Relaxed structures: In0.375Ga0.625As/In0.8125Al0.1875P on In0.375Ga0.625As(001)

Each layer is strained to the substrate's lattice, and an alloy is one quasirandom cell.

A superlattice of the two layers (Al5As24Ga15In28P24), relaxed in r2SCAN:
96
Lattice="8.2222 0 0 0 8.2222 0 0 0 34.8165" pbc="T T T"
Ga 4.135 4.167 0.681
Ga 8.199 4.172 0.668
Ga 4.134 8.159 0.699
In 8.198 8.163 0.684
As 2.055 4.227 2.028
As 6.167 4.205 2.079
As 2.16 8.105 2.14
As 6.061 8.124 2.192
In 2.096 2.092 3.549
In 6.129 2.091 3.609
Ga 2.091 6.126 3.585
Ga 6.133 6.124 3.603
As 0.006 6.16 4.93
As 4.107 6.061 5.049
As 0.018 2.047 5.095
As 4.095 2.162 5.214
In 0.006 4.147 6.605
Ga 4.107 4.15 6.615
In 0.006 8.173 6.61
In 4.107 8.185 6.612
As 2.158 4.131 8.106
As 6.066 4.13 8.098
As 2.058 8.216 8.219
As 6.167 8.217 8.211
Ga 2.091 2.095 9.532
Ga 6.133 2.095 9.529
Ga 2.09 6.14 9.528
Ga 6.133 6.14 9.526
As 0.002 6.072 10.833
As 0.002 2.164 10.872
As 4.109 6.166 10.94
As 4.112 2.058 10.979
Ga 0.004 4.145 12.324
Ga 4.108 4.139 12.341
In 0.006 8.205 12.343
Ga 4.109 8.193 12.35
As 2.054 4.182 13.721
As 6.17 4.192 13.702
As 2.164 8.148 13.83
As 6.062 8.137 13.811
Ga 2.093 6.13 15.223
Ga 6.132 6.129 15.213
In 2.099 2.088 15.306
In 6.13 2.088 15.254
As 8.219 6.174 16.548
As 4.118 6.039 16.664
As 8.201 2.033 16.8
As 4.142 2.168 16.918
In 8.195 4.182 18.241
In 4.135 8.143 18.242
Al 4.134 4.178 18.289
In 8.193 8.136 18.294
P 2.147 4.151 19.592
P 6.072 4.25 19.695
P 2.075 8.194 19.713
P 6.138 8.091 19.815
In 2.095 2.096 21.102
In 6.13 2.091 21.108
In 2.092 6.133 21.174
Al 6.13 6.134 21.171
P 0.003 2.062 22.537
P 8.12 6.152 22.491
P 4.214 6.061 22.609
P 4.11 2.16 22.656
Al 4.127 4.12 24.009
In 8.206 4.118 24.01
In 4.125 8.212 24.009
In 8.203 8.208 24.007
P 2.16 4.12 25.369
P 6.06 4.106 25.396
P 6.155 0.002 25.513
P 2.062 8.218 25.485
In 2.095 2.094 26.938
In 6.129 2.092 26.943
In 2.093 6.131 26.932
In 6.126 6.128 26.938
P 8.214 2.073 28.383
P 8.221 6.147 28.365
P 4.122 2.153 28.505
P 4.109 6.069 28.487
In 8.198 8.212 29.847
Al 4.123 4.121 29.856
In 8.2 4.12 29.88
In 4.127 8.213 29.886
P 2.169 4.096 31.201
P 2.041 0.019 31.318
P 6.042 4.199 31.287
P 6.173 8.133 31.404
In 2.088 6.132 32.711
Al 6.133 6.13 32.704
In 2.092 2.096 32.771
In 6.132 2.091 32.76
P 8.118 6.053 34.034
P 4.213 6.166 34.142
P 8.219 2.167 34.213
P 4.117 2.049 34.319
